Relaxed point defects in CaBiTaO5 (Pbca)

Each is one defect in a periodic cell, named by the atoms that it adds and removes. Nearby atoms may have rearranged, and its site needn't be the most stable one. Unless it was free, the lattice is the bulk crystal's, which may come from another functional.

One interstitial Bi atom (Bi17Ca16O80Ta16, charge +5), loosely relaxed in r2SCAN:
129
Lattice="-10.9639 0 0 -5.4819 0 10.4182 0 16.0822 0" pbc="T T T"
O -4.255 7.561 0.018
O -1.119 8.515 0.015
O -6.694 5.764 0.086
O -1.188 5.779 0.096
O -9.774 7.533 0.059
O -9.423 15.622 0.058
O -3.921 15.605 0.128
Bi -6.024 3.651 0.556
Ta -5.618 6.952 1.194
Ta -8.111 14.877 1.225
Ta -11.163 6.884 1.254
Ta -2.628 14.783 1.26
Ca -10.86 1.116 1.4
Ca -8.358 9.177 1.374
Ca -2.888 9.153 1.378
Ca -5.264 0.832 1.51
Bi -10.786 11.939 1.454
Bi -5.298 11.888 1.507
Bi -2.732 3.875 1.654
Bi -8.817 4.108 1.783
O -4.948 5.077 1.773
O -3.289 13.12 1.91
O -8.767 13.23 2.003
O -10.616 5.237 2.179
O -1.403 10.699 2.342
O -6.81 2.737 2.396
O -6.897 10.675 2.405
O -1.393 15.677 2.419
O -1.463 7.626 2.504
O -6.864 7.704 2.464
O -6.84 15.595 2.512
O -12.246 2.618 2.584
O -4.211 7.521 2.695
O -9.614 7.678 2.745
O -9.591 15.675 2.7
O -9.65 10.742 2.791
O -4.124 10.673 2.824
O -4.102 2.652 2.879
O -4.119 15.47 2.877
O -9.587 2.76 3.182
O -11.541 13.237 3.153
O -6.054 13.154 3.219
O -7.618 5.286 3.264
O -2.266 5.16 3.356
Bi -2.528 11.91 3.689
Bi -8.076 11.971 3.668
Ca -8.105 1.052 3.846
Ca -11.099 9.22 3.799
Ca -5.592 9.23 3.844
Ca -2.655 0.99 3.855
Bi -5.651 3.827 3.886
Ta -10.802 14.833 3.941
Ta -2.919 6.87 4.007
Ta -8.283 7.001 3.957
Bi -11.294 3.839 4.091
Ta -5.443 14.743 4.075
O -6.517 2.156 5.111
O -9.294 5.92 5.115
O -12.531 7.665 5.131
O -9.751 13.746 5.068
O -12.156 15.554 5.142
O -9.82 0.316 5.234
O -3.977 5.81 5.179
O -6.963 7.791 5.161
O -3.879 8.496 5.218
O -9.233 8.76 5.226
O -6.774 15.543 5.153
O -4.354 0.206 5.343
O -12.463 10.344 5.33
O -12.344 2.165 5.352
O -4.599 13.51 5.39
O -6.462 10.526 5.688
Ta -11.185 1.024 6.362
Ta -13.521 9.211 6.4
Ta -5.644 1.099 6.472
Bi -8.195 4.26 6.475
Ca -10.732 7.076 6.465
Ta -7.927 9.32 6.523
O -10.256 2.844 6.572
Bi -14.083 4.07 6.612
Ca -5.288 6.996 6.616
Ca -8.447 14.925 6.618
Bi -10.746 12.147 6.695
Ca -13.913 14.873 6.653
Bi -5.31 12.043 6.862
O -12.295 5.333 7.024
O -14.421 10.952 6.984
O -5.102 2.816 7.176
O -8.673 10.945 7.16
O -6.718 5.411 7.547
O -6.899 13.282 7.461
O -12.378 13.356 7.53
O -6.984 0.411 7.642
O -12.403 0.305 7.664
O -9.459 5.453 7.75
O -12.272 8.411 7.66
O -6.757 8.433 7.765
O -9.741 0.511 7.933
O -14.966 8.474 7.939
O -9.449 8.501 7.888
O -4.197 0.438 7.961
Bi -11.037 4.074 8.102
O -14.989 5.289 8.116
O -9.637 13.401 8.094
O -15.171 13.329 8.172
O -13.183 2.81 8.358
O -7.873 2.959 8.389
O -11.495 10.829 8.396
O -6.02 10.871 8.526
Bi -5.694 4.111 8.924
Bi -13.46 12.172 8.936
Ca -13.539 6.897 8.999
Ca -8.033 6.895 9
Bi -8.063 12.165 8.962
Ca -11.135 14.967 9.038
Ca -5.663 15.027 9.039
Ta -10.753 9.226 9.136
Ta -13.887 1.24 9.221
Ta -8.458 1.339 9.162
Ta -5.258 9.189 9.239
O -7.062 0.746 10.269
O -15.168 10.3 10.317
O -9.715 10.293 10.282
O -12.53 0.537 10.399
O -14.899 2.3 10.399
O -9.616 2.307 10.401
O -12.059 8.449 10.367
O -12.605 13.818 10.416
O -7.065 13.898 10.398

One interstitial Bi atom (Bi17Ca16O80Ta16, charge +3), loosely relaxed in r2SCAN:
129
Lattice="-10.9639 0 0 -5.4819 0 10.4182 0 16.0822 0" pbc="T T T"
O -4.044 2.303 0.019
O -6.675 5.697 0.003
O -4.287 7.518 0.05
O -1.247 5.77 0.087
O -9.789 7.466 0.079
O -1.433 13.894 0.067
O -6.955 14.002 0.073
O -3.817 15.599 0.094
O -9.215 15.74 0.061
Bi -6.01 3.482 0.507
Ta -11.188 6.861 1.236
Ta -5.663 6.862 1.173
Ta -8.104 14.804 1.311
Ta -2.552 14.772 1.276
Ca -10.814 1.127 1.432
Ca -8.386 9.121 1.391
Ca -2.92 9.13 1.391
Ca -5.193 0.794 1.492
Bi -10.767 11.874 1.493
Bi -5.278 11.884 1.505
Bi -2.77 3.895 1.647
Bi -8.82 4.071 1.743
O -5.015 5.041 1.813
O -8.769 13.149 1.94
O -3.241 13.125 1.919
O -10.635 5.184 2.122
O -6.896 10.666 2.341
O -6.811 2.691 2.382
O -6.925 7.594 2.445
O -1.419 10.662 2.355
O -1.341 15.68 2.447
O -12.263 2.626 2.537
O -1.495 7.61 2.48
O -6.847 15.663 2.462
O -4.237 7.521 2.704
O -9.671 7.628 2.73
O -9.587 15.625 2.729
O -4.048 15.517 2.834
O -4.103 2.647 2.875
O -9.641 10.68 2.872
O -4.156 10.672 2.871
O -9.603 2.7 3.111
O -11.521 13.211 3.201
O -7.671 5.181 3.297
O -6.012 13.189 3.28
O -2.281 5.151 3.395
Bi -8.013 11.869 3.731
Bi -2.531 11.883 3.719
Ca -8.074 1.04 3.834
Ca -2.61 1.027 3.841
Bi -5.671 3.844 3.841
Ca -5.657 9.129 3.806
Ca -11.15 9.157 3.803
Bi -11.28 3.855 4.037
Ta -8.388 6.882 3.968
Ta -2.951 6.87 4.01
Ta -10.796 14.804 3.979
Ta -5.311 14.768 4.083
O -9.459 5.777 5.062
O -12.56 7.621 5.117
O -7.052 7.562 5.148
O -9.745 13.749 5.129
O -9.766 0.331 5.246
O -6.605 2.198 5.151
O -4.059 5.839 5.154
O -12.124 15.576 5.162
O -6.664 15.552 5.183
O -4.295 0.423 5.326
O -12.297 2.182 5.34
O -9.388 8.549 5.257
O -3.923 8.56 5.263
O -12.494 10.318 5.301
O -7.007 10.296 5.259
O -4.255 13.765 5.253
Ta -11.135 1.05 6.354
Ta -8.055 9.272 6.449
Ta -5.644 1.151 6.461
Bi -14.138 4.093 6.544
Bi -8.202 4.243 6.502
Ca -10.787 7.055 6.474
Ta -13.544 9.257 6.459
O -10.231 2.863 6.59
Ca -5.334 7.005 6.623
Ca -8.38 14.931 6.628
Bi -10.737 12.152 6.728
Ca -13.86 14.969 6.687
Bi -5.239 12.159 6.787
O -12.327 5.323 6.966
O -5.132 2.878 7.162
O -8.707 10.91 7.215
O -14.201 10.883 7.272
O -6.757 5.438 7.578
O -12.34 13.394 7.568
O -6.854 13.418 7.588
O -12.351 0.375 7.674
O -6.964 0.434 7.67
O -12.314 8.403 7.678
O -6.828 8.468 7.689
O -9.485 5.454 7.76
O -9.686 0.528 7.94
O -9.563 8.467 7.947
O -15.15 0.491 7.96
O -15.04 8.437 7.968
Bi -11.085 4.106 8.095
O -15.014 5.32 8.058
O -9.612 13.411 8.08
O -15.092 13.404 8.156
O -13.272 2.913 8.281
O -7.843 2.962 8.403
O -11.492 10.846 8.442
O -6.014 10.886 8.512
Bi -5.702 4.15 8.929
Bi -13.453 12.188 8.946
Bi -7.986 12.196 8.931
Ca -13.58 6.894 9.004
Ca -8.068 6.927 8.994
Ca -11.057 14.99 9.002
Ca -5.591 15.043 9.047
Ta -8.382 1.316 9.167
Ta -13.877 1.35 9.213
Ta -10.82 9.217 9.181
Ta -5.317 9.241 9.207
O -6.976 0.745 10.278
O -12.324 1.085 10.286
O -14.945 2.382 10.377
O -12.131 8.394 10.361
O -6.639 8.498 10.39
O -15.208 10.253 10.371
O -9.82 10.25 10.402

One interstitial Bi atom (Bi17Ca16O80Ta16, charge +2, atomic moments summing to 0.8 μB), loosely relaxed in r2SCAN:
129
Lattice="-10.9639 0 0 -5.4819 0 10.4182 0 16.0822 0" pbc="T T T"
O -6.974 13.945 0.049
O -3.735 2.149 0.106
O -1.252 5.77 0.082
O -9.788 7.455 0.096
O -4.251 7.611 0.082
O -1.407 13.794 0.084
O -3.846 15.512 0.057
O -9.254 15.692 0.057
Bi -6.088 3.712 0.608
Ta -11.205 6.862 1.244
Ta -5.642 6.993 1.23
Ta -2.51 14.8 1.219
Ta -8.081 14.82 1.284
Ca -5.205 0.895 1.427
Ca -10.826 1.102 1.418
Ca -8.399 9.155 1.413
Ca -2.904 9.177 1.387
Bi -10.755 11.9 1.488
Bi -5.268 11.936 1.501
Bi -2.891 3.887 1.595
Bi -8.859 4.017 1.738
O -3.233 13.178 1.946
O -5.176 5.195 2.016
O -8.754 13.18 1.957
O -10.679 5.232 2.162
O -6.886 10.709 2.336
O -1.407 10.695 2.347
O -1.353 2.67 2.436
O -6.827 15.69 2.431
O -6.856 2.713 2.478
O -1.506 7.646 2.481
O -6.941 7.676 2.477
O -1.327 15.679 2.457
O -4.239 7.608 2.714
O -9.684 7.659 2.741
O -9.568 15.638 2.717
O -4.055 15.591 2.784
O -4.139 2.72 2.945
O -9.632 10.705 2.889
O -4.153 10.712 2.866
O -9.672 2.65 3.125
O -11.506 13.213 3.191
O -6.004 13.223 3.236
O -7.73 5.212 3.279
O -2.305 5.184 3.372
Bi -8.009 11.907 3.728
Bi -2.526 11.93 3.704
Ca -8.064 1.047 3.831
Ca -2.624 1.048 3.802
Ca -11.153 9.17 3.808
Ca -5.658 9.178 3.833
Bi -5.731 3.89 3.907
Bi -11.334 3.879 3.98
Ta -8.428 6.882 3.984
Ta -2.954 6.877 4.004
Ta -10.779 14.813 3.961
Ta -5.296 14.809 4.031
O -9.493 5.783 5.084
O -4.071 5.857 5.149
O -12.567 7.599 5.13
O -9.727 13.737 5.102
O -6.66 15.548 5.142
O -12.116 15.562 5.137
O -9.751 0.309 5.242
O -6.673 2.19 5.248
O -7.081 7.562 5.166
O -4.244 13.782 5.196
O -4.294 0.439 5.302
O -12.28 2.162 5.286
O -9.419 8.547 5.274
O -3.931 8.58 5.28
O -12.483 10.311 5.312
O -7.023 10.301 5.277
Ta -11.127 1.048 6.327
Ta -8.066 9.249 6.448
Ta -5.631 1.14 6.466
Bi -14.119 4.09 6.549
Bi -8.229 4.193 6.532
Ca -10.806 7.018 6.514
Ta -13.537 9.254 6.463
O -10.249 2.843 6.627
Ca -5.347 6.993 6.627
Ca -8.368 14.91 6.604
Bi -10.737 12.148 6.707
Ca -13.851 14.955 6.651
Bi -5.235 12.145 6.757
O -12.323 5.303 7.047
O -5.075 2.849 7.184
O -8.736 10.882 7.215
O -14.21 10.866 7.268
O -12.345 13.38 7.549
O -12.329 0.352 7.628
O -6.759 5.404 7.575
O -6.855 13.383 7.558
O -6.898 0.342 7.665
O -12.316 8.4 7.7
O -6.837 8.451 7.697
O -9.493 5.397 7.817
O -9.656 0.508 7.941
O -9.564 8.442 7.95
O -15.116 0.436 7.953
O -15.046 8.415 7.978
O -15.008 5.311 8.064
O -15.079 13.381 8.119
O -9.612 13.402 8.058
O -13.27 2.858 8.241
Bi -11.095 4.042 8.163
O -7.759 2.864 8.365
O -11.489 10.85 8.422
O -6.007 10.874 8.475
Bi -5.694 4.137 8.933
Bi -13.445 12.179 8.94
Bi -7.997 12.173 8.914
Ca -13.577 6.897 9.016
Ca -8.08 6.913 9.006
Ca -11.073 14.992 8.996
Ca -5.573 14.974 9.04
Ta -8.309 1.21 9.163
Ta -13.87 1.311 9.203
Ta -10.791 9.24 9.186
Ta -5.321 9.236 9.2
O -12.348 0.892 10.243
O -6.945 0.472 10.29
O -9.764 10.31 10.35
O -14.948 2.331 10.374
O -12.017 5.824 10.37
O -12.109 8.482 10.399
O -6.645 8.506 10.383
O -15.221 10.25 10.369

O in place of one Ca atom (Bi16Ca15O81Ta16, charge +2), loosely relaxed in r2SCAN:
128
Lattice="-10.9639 0 0 -5.4819 0 10.4182 0 16.0822 0" pbc="T T T"
O -7.092 13.857 0.007
O -6.724 5.766 0.085
O -9.72 7.548 0.085
O -4.25 7.477 0.115
O -1.501 13.762 0.067
O -3.972 15.593 0.081
O -10.538 2.818 0.468
O -11.343 2.029 1.219
Ta -11.071 6.848 1.207
Ta -5.646 6.845 1.223
Ta -8.067 14.948 1.234
Ta -2.544 14.873 1.196
Ca -5.289 1.093 1.408
Bi -3.085 4.018 1.428
Ca -2.884 9.116 1.399
Ca -8.333 9.187 1.369
Bi -10.722 11.927 1.452
Bi -5.224 11.955 1.486
Bi -8.422 3.959 1.615
O -4.936 5.133 1.881
O -8.733 13.25 1.922
O -3.258 13.228 1.964
O -10.387 5.277 2.078
O -12.099 2.737 2.196
O -6.766 2.699 2.329
O -6.85 10.741 2.32
O -1.377 10.696 2.296
O -1.403 7.591 2.426
O -6.875 7.692 2.458
O -1.362 15.612 2.497
O -6.792 15.684 2.46
O -9.604 7.698 2.713
O -9.482 15.633 2.736
O -4.05 15.693 2.743
O -4.151 7.544 2.787
O -9.598 10.729 2.845
O -4.12 10.702 2.844
O -3.975 2.706 2.855
O -7.604 5.263 3.141
O -9.388 2.968 3.234
O -2.246 5.139 3.18
O -11.445 13.206 3.184
O -5.982 13.249 3.185
Bi -7.989 11.975 3.644
Bi -5.668 3.86 3.735
Bi -2.497 11.931 3.654
Ca -8.062 1.136 3.771
Ca -2.515 1.094 3.786
Ca -11.09 9.149 3.79
Ca -5.592 9.15 3.811
Ta -10.818 14.883 3.845
Bi -11.007 4.16 3.895
Ta -8.368 6.867 3.943
Ta -5.286 14.87 3.947
Ta -2.852 6.774 3.998
O -9.476 5.695 5.027
O -12.414 7.45 5.059
O -7.004 7.465 5.108
O -4.244 13.814 5.11
O -9.817 13.92 5.149
O -12.107 2.311 5.22
O -6.596 2.271 5.191
O -12.491 10.237 5.244
O -7.006 10.243 5.249
O -6.591 15.624 5.162
O -12.03 15.703 5.17
O -4.236 0.515 5.26
O -9.642 0.68 5.334
O -3.779 5.674 5.311
O -9.358 8.428 5.264
O -3.859 8.418 5.275
Ta -5.643 1.141 6.402
Ta -11.101 1.194 6.351
Ta -13.54 9.244 6.442
Ta -8.051 9.232 6.434
Ca -13.854 14.93 6.526
Ca -10.801 6.888 6.607
Ca -5.324 6.904 6.594
Ca -8.365 14.97 6.584
Bi -10.722 12.2 6.659
Bi -5.26 12.188 6.729
Bi -8.507 4.015 6.796
Bi -14.005 4.08 6.762
O -5.066 2.849 7.218
O -8.758 10.84 7.183
O -14.252 10.851 7.183
O -10.524 2.809 7.276
O -6.871 5.307 7.534
O -12.354 13.4 7.509
O -12.368 5.271 7.578
O -12.31 8.381 7.634
O -6.877 13.408 7.558
O -12.467 0.443 7.696
O -6.955 0.468 7.657
O -6.824 8.389 7.652
O -4.216 0.373 7.877
O -15.055 8.385 7.95
O -9.692 0.345 7.957
O -9.565 8.374 7.955
O -15.093 13.41 8.092
O -9.612 13.373 8.06
O -15.119 5.293 8.167
O -9.607 5.29 8.154
O -6.02 10.846 8.411
O -11.487 10.856 8.381
O -7.684 2.89 8.563
Bi -5.794 4.086 8.887
Bi -13.466 12.188 8.909
Bi -7.99 12.161 8.912
O -13.671 2.798 8.999
Bi -11.241 4.11 8.994
Ca -13.545 6.922 9.027
Ca -8.06 6.912 9.026
Ca -11.089 14.901 9.032
Ta -13.741 0.95 9.076
Ta -10.787 9.255 9.147
Ca -5.645 15.028 9.084
Ta -8.453 1.117 9.215
Ta -5.313 9.224 9.165
O -7.159 0.316 10.301
O -6.627 8.436 10.337
O -12.088 8.479 10.328
O -9.726 10.248 10.335
O -15.224 10.268 10.324
O -12.411 0.468 10.362
O -9.46 2.266 10.351
O -6.525 5.677 10.381
O -14.765 15.821 10.391

O in place of one Ca atom (Bi16Ca15O81Ta16, charge -2), loosely relaxed in r2SCAN:
128
Lattice="-10.9639 0 0 -5.4819 0 10.4182 0 16.0822 0" pbc="T T T"
O -6.693 5.793 0.032
O -1.231 5.803 0.027
O -9.235 2.23 0.091
O -9.799 7.534 0.073
O -4.297 7.534 0.081
O -6.956 13.751 0.069
O -1.484 13.758 0.143
O -4.062 15.212 0.29
Ta -11.148 6.823 1.229
Ta -5.642 6.807 1.218
Ta -8.028 14.842 1.232
Ca -5.28 1.033 1.396
Ca -8.366 9.161 1.393
Ca -2.89 9.15 1.421
Ta -2.596 14.726 1.35
Bi -8.531 3.832 1.54
Bi -2.861 3.846 1.531
Bi -10.742 11.954 1.525
Bi -5.226 11.948 1.556
O -8.694 13.124 1.897
O -10.522 5.221 2.042
O -4.939 5.191 1.957
O -3.237 13.116 2.124
O -6.825 2.663 2.272
O -6.872 7.666 2.439
O -1.398 7.664 2.45
O -6.864 10.716 2.355
O -1.393 10.699 2.384
O -1.341 2.73 2.508
O -12.295 15.578 2.536
O -6.75 15.65 2.464
O -9.602 7.671 2.733
O -4.08 2.624 2.815
O -4.153 7.671 2.756
O -9.434 15.495 2.758
O -4.027 15.665 2.844
O -9.612 10.7 2.878
O -4.126 10.698 2.945
O -9.447 2.882 3.193
O -2.297 5.235 3.168
O -7.63 5.24 3.276
O -11.44 13.183 3.267
O -5.985 13.21 3.278
Bi -5.697 3.862 3.651
Bi -8.013 11.954 3.689
Ca -8.105 1.087 3.751
Ca -2.495 1.104 3.793
Bi -11.203 3.942 3.811
Ca -11.101 9.128 3.804
Ca -5.638 9.154 3.817
Bi -2.479 11.873 3.81
Ta -8.347 6.858 3.944
Ta -10.819 14.914 3.925
Ta -2.943 6.831 3.987
Ta -5.311 14.865 4.008
O -9.47 5.899 5.12
O -12.536 7.517 5.124
O -7.041 7.601 5.129
O -6.659 15.586 5.141
O -9.793 0.485 5.231
O -6.683 2.224 5.201
O -3.995 5.795 5.15
O -9.836 13.843 5.203
O -4.271 13.836 5.218
O -12.129 15.648 5.175
O -4.273 0.502 5.312
O -3.933 8.54 5.303
O -9.412 8.62 5.305
O -12.456 10.237 5.285
O -6.983 10.329 5.273
O -12.208 2.272 5.365
Ta -11.129 1.162 6.437
Ta -5.638 1.225 6.416
Ta -8.047 9.294 6.435
Ta -13.557 9.252 6.462
Bi -8.47 4.242 6.562
Ca -10.831 6.972 6.61
Ca -5.332 6.951 6.606
Ca -13.856 15.021 6.642
Ca -8.378 14.97 6.594
Bi -13.937 4.091 6.727
Bi -10.725 12.211 6.684
Bi -5.243 12.226 6.748
O -4.991 2.882 7.149
O -10.366 2.812 7.183
O -14.221 10.899 7.174
O -8.721 10.922 7.202
O -12.313 5.346 7.516
O -6.828 5.406 7.491
O -12.363 13.404 7.539
O -6.892 0.427 7.634
O -6.871 13.445 7.594
O -12.339 0.375 7.709
O -12.32 8.425 7.678
O -6.823 8.448 7.666
O -9.61 0.359 7.924
O -15.117 0.463 7.996
O -9.58 5.392 8
O -15.047 8.436 7.968
O -9.57 8.464 7.973
O -15.057 5.345 8.09
O -15.106 13.433 8.135
O -9.613 13.398 8.071
O -7.735 3.014 8.232
O -13.165 2.819 8.415
O -11.482 10.895 8.462
O -6.006 10.899 8.461
Bi -11.177 4.115 8.863
Bi -5.757 4.132 8.87
Bi -7.99 12.202 8.933
Ta -8.379 1.398 9.002
Ca -13.568 6.914 9.022
Ca -8.088 6.945 8.995
Bi -13.458 12.217 8.954
Ca -11.083 14.95 9.054
Ca -5.637 15.076 9.13
Ta -10.804 9.274 9.207
Ta -5.325 9.259 9.197
Ta -13.84 1.175 9.276
O -6.642 1.55 10.128
O -9.529 2.18 10.231
O -7.381 0.264 10.294
O -12.157 8.543 10.33
O -6.684 8.558 10.333
O -12.449 0.423 10.367
O -15.219 10.279 10.361
O -9.752 10.286 10.406
O -14.744 15.484 10.394

O in place of one Ca atom (Bi16Ca15O81Ta16, charge -4), loosely relaxed in r2SCAN:
128
Lattice="-10.9639 0 0 -5.4819 0 10.4182 0 16.0822 0" pbc="T T T"
O -6.681 5.772 0.001
O -1.456 13.844 0.009
O -1.236 5.834 0.1
O -4.31 7.529 0.122
O -9.818 7.559 0.102
O -3.922 15.603 0.068
O -6.841 14.027 0.286
Ta -5.69 6.806 1.217
Ta -2.482 14.941 1.179
Ta -11.122 6.801 1.301
Ta -8.132 15.165 1.266
Ca -5.274 1.128 1.378
Ca -8.407 9.162 1.387
Ca -2.918 9.158 1.404
Bi -10.809 11.954 1.42
Bi -5.261 12.089 1.427
Bi -2.869 3.928 1.54
Bi -8.75 3.052 1.6
O -8.815 13.153 1.551
O -8.798 0.945 1.727
O -3.165 13.222 1.873
O -4.956 5.229 2.003
O -10.5 5.243 2.141
O -6.922 10.829 2.214
O -6.755 2.662 2.341
O -12.217 2.827 2.448
O -6.889 7.704 2.438
O -1.449 10.69 2.362
O -1.4 7.697 2.46
O -12.152 15.55 2.466
O -6.614 15.7 2.509
O -3.915 15.65 2.702
O -4.031 2.682 2.827
O -9.61 7.7 2.787
O -4.185 7.748 2.776
O -9.651 10.743 2.777
O -4.202 10.788 2.832
O -9.228 15.029 3.071
O -2.346 5.297 3.215
O -5.947 13.247 3.189
O -7.559 5.257 3.319
O -11.427 13.111 3.273
Bi -8.091 12.156 3.415
O -9.47 2.878 3.612
Ca -2.458 1.125 3.702
Bi -5.729 3.907 3.676
Bi -2.568 11.972 3.654
Ca -11.14 9.204 3.816
Ca -5.694 9.261 3.781
Ca -8.111 0.961 3.884
Bi -11.221 4.023 3.904
Ta -8.343 6.809 3.948
Ta -5.286 14.957 3.914
Ta -2.986 6.899 3.999
Ta -10.859 14.795 4.009
O -4.384 0.539 5.079
O -12.584 7.593 5.145
O -7.096 7.669 5.121
O -4.278 13.829 5.103
O -12.238 15.624 5.101
O -9.433 5.885 5.19
O -4.059 5.896 5.159
O -7.085 10.409 5.247
O -6.654 15.524 5.177
O -9.862 0.379 5.273
O -12.238 2.245 5.312
O -6.777 2.224 5.274
O -3.995 8.672 5.315
O -12.535 10.339 5.304
O -9.518 8.697 5.375
O -10.061 13.778 5.434
Ta -11.17 1.163 6.421
Ta -5.683 1.157 6.371
Ta -8.082 9.327 6.412
Ta -13.588 9.311 6.481
Ca -13.867 14.91 6.548
Ca -5.413 6.949 6.615
Ca -10.853 6.971 6.621
Ca -8.427 14.91 6.624
Bi -13.96 4.096 6.674
Bi -8.462 4.123 6.672
Bi -5.274 12.182 6.689
Bi -10.801 12.149 6.83
O -5.013 2.839 7.114
O -10.42 2.796 7.151
O -14.233 10.9 7.328
O -8.773 10.883 7.304
O -12.328 5.333 7.496
O -6.848 5.352 7.525
O -6.924 13.359 7.519
O -12.392 0.3 7.625
O -6.925 0.374 7.641
O -12.395 13.427 7.639
O -4.182 0.358 7.71
O -12.356 8.446 7.685
O -6.872 8.449 7.654
O -9.653 0.358 7.938
O -15.091 8.375 7.964
O -9.635 8.41 8.015
O -15.055 5.294 8.087
O -9.598 5.318 8.086
O -15.167 13.408 8.064
O -13.133 2.762 8.218
O -9.648 13.351 8.218
O -7.708 2.813 8.371
O -6.01 10.884 8.399
O -11.617 10.9 8.63
Bi -5.716 4.028 8.88
Bi -11.233 4.073 8.875
Ta -13.898 1.111 9.046
Ca -13.6 6.89 9.025
Ca -8.1 6.92 9.016
Bi -7.979 12.16 8.973
Ca -5.627 15.074 9.023
Bi -13.548 12.32 9.072
Ca -11.13 14.999 9.078
Ta -8.407 1.185 9.171
Ta -10.842 9.254 9.238
Ta -5.342 9.253 9.176
O -15.105 2.228 9.878
O -14.606 15.419 10.057
O -7.108 0.444 10.336
O -12.45 0.687 10.252
O -9.445 2.275 10.296
O -6.719 8.621 10.3
O -15.217 10.309 10.311
O -12.181 8.491 10.355
O -9.728 10.279 10.357

O in place of one Ca atom (Bi16Ca15O81Ta16, charge +1, atomic moments summing to 0.9 μB), loosely relaxed in r2SCAN:
128
Lattice="-10.9639 0 0 -5.4819 0 10.4182 0 16.0822 0" pbc="T T T"
O -7.082 13.848 0.001
O -1.163 5.743 0.063
O -6.712 5.769 0.072
O -9.754 7.527 0.073
O -4.261 7.506 0.101
O -1.507 13.783 0.054
O -3.991 15.561 0.085
O -10.472 2.519 0.734
Ta -5.634 6.836 1.212
Ta -11.118 6.851 1.212
Ta -8.064 14.936 1.221
Ta -2.553 14.885 1.187
Ca -5.293 1.095 1.401
Bi -3.045 3.996 1.44
Ca -2.889 9.131 1.395
Ca -8.334 9.178 1.362
O -11.246 1.821 1.524
Bi -10.718 11.932 1.453
Bi -5.223 11.962 1.48
Bi -8.435 3.974 1.631
O -4.895 5.137 1.864
O -8.725 13.235 1.908
O -3.25 13.226 1.957
O -10.409 5.281 2.095
O -12.1 2.638 2.338
O -6.775 2.699 2.307
O -6.851 10.742 2.312
O -1.377 10.707 2.299
O -6.852 7.7 2.441
O -6.792 15.67 2.447
O -1.408 7.634 2.455
O -1.371 15.59 2.52
O -9.582 7.717 2.726
O -9.483 15.611 2.719
O -4.057 15.691 2.739
O -4.143 7.57 2.772
O -9.597 10.731 2.84
O -4.121 10.717 2.847
O -3.978 2.69 2.859
O -7.589 5.287 3.135
O -2.221 5.154 3.168
O -11.436 13.201 3.187
O -5.981 13.24 3.185
O -9.354 3.007 3.299
Bi -7.986 11.977 3.642
Bi -5.672 3.842 3.724
Bi -2.491 11.947 3.655
Ca -8.072 1.124 3.755
Ca -2.529 1.082 3.803
Ca -11.085 9.157 3.797
Ca -5.592 9.155 3.807
Bi -11.012 4.16 3.923
Ta -8.36 6.881 3.944
Ta -10.821 14.885 3.853
Ta -5.29 14.869 3.949
Ta -2.845 6.795 3.975
O -9.473 5.739 5.029
O -6.616 2.241 5.145
O -12.427 7.461 5.076
O -7.004 7.515 5.109
O -4.247 13.804 5.111
O -9.819 13.899 5.143
O -6.62 15.601 5.129
O -12.12 2.288 5.225
O -3.807 5.687 5.24
O -12.489 10.244 5.243
O -6.996 10.269 5.25
O -12.05 15.674 5.186
O -4.257 0.475 5.252
O -9.677 0.626 5.287
O -3.861 8.432 5.268
O -9.364 8.464 5.278
Ta -11.101 1.183 6.347
Ta -5.643 1.156 6.391
Ta -13.538 9.246 6.437
Ta -8.039 9.244 6.43
Ca -13.87 14.934 6.539
Ca -10.792 6.897 6.613
Ca -5.318 6.903 6.591
Ca -8.372 14.969 6.571
Bi -14.008 4.135 6.718
Bi -10.72 12.198 6.655
Bi -5.26 12.189 6.72
Bi -8.456 4.038 6.791
O -5.043 2.854 7.105
O -10.519 2.806 7.243
O -14.241 10.868 7.171
O -8.75 10.854 7.183
O -6.858 5.326 7.546
O -12.356 13.4 7.504
O -6.882 13.406 7.547
O -6.942 0.432 7.634
O -12.334 5.289 7.559
O -12.303 8.396 7.634
O -12.475 0.454 7.699
O -6.813 8.408 7.655
O -9.701 0.341 7.937
O -4.224 0.379 7.877
O -15.046 8.416 7.943
O -9.557 8.391 7.957
O -15.088 5.375 8.058
O -15.101 13.411 8.093
O -9.614 13.374 8.057
O -9.593 5.293 8.155
O -11.486 10.864 8.386
O -6.012 10.865 8.418
O -7.722 2.829 8.477
Bi -5.71 4.089 8.881
Bi -13.466 12.188 8.905
Bi -7.988 12.17 8.91
O -13.726 2.798 9.03
Bi -11.225 4.113 8.964
Ca -13.554 6.914 9.008
Ca -8.05 6.911 9.022
Ca -11.096 14.906 9.025
Ta -13.757 0.948 9.083
Ta -10.79 9.255 9.149
Ca -5.662 15.045 9.071
Ta -8.458 1.151 9.182
Ta -5.313 9.236 9.166
O -7.176 0.363 10.314
O -9.48 2.263 10.333
O -12.104 8.488 10.313
O -6.639 8.49 10.34
O -15.216 10.271 10.325
O -9.738 10.262 10.338
O -12.424 0.459 10.368
O -14.775 15.791 10.378
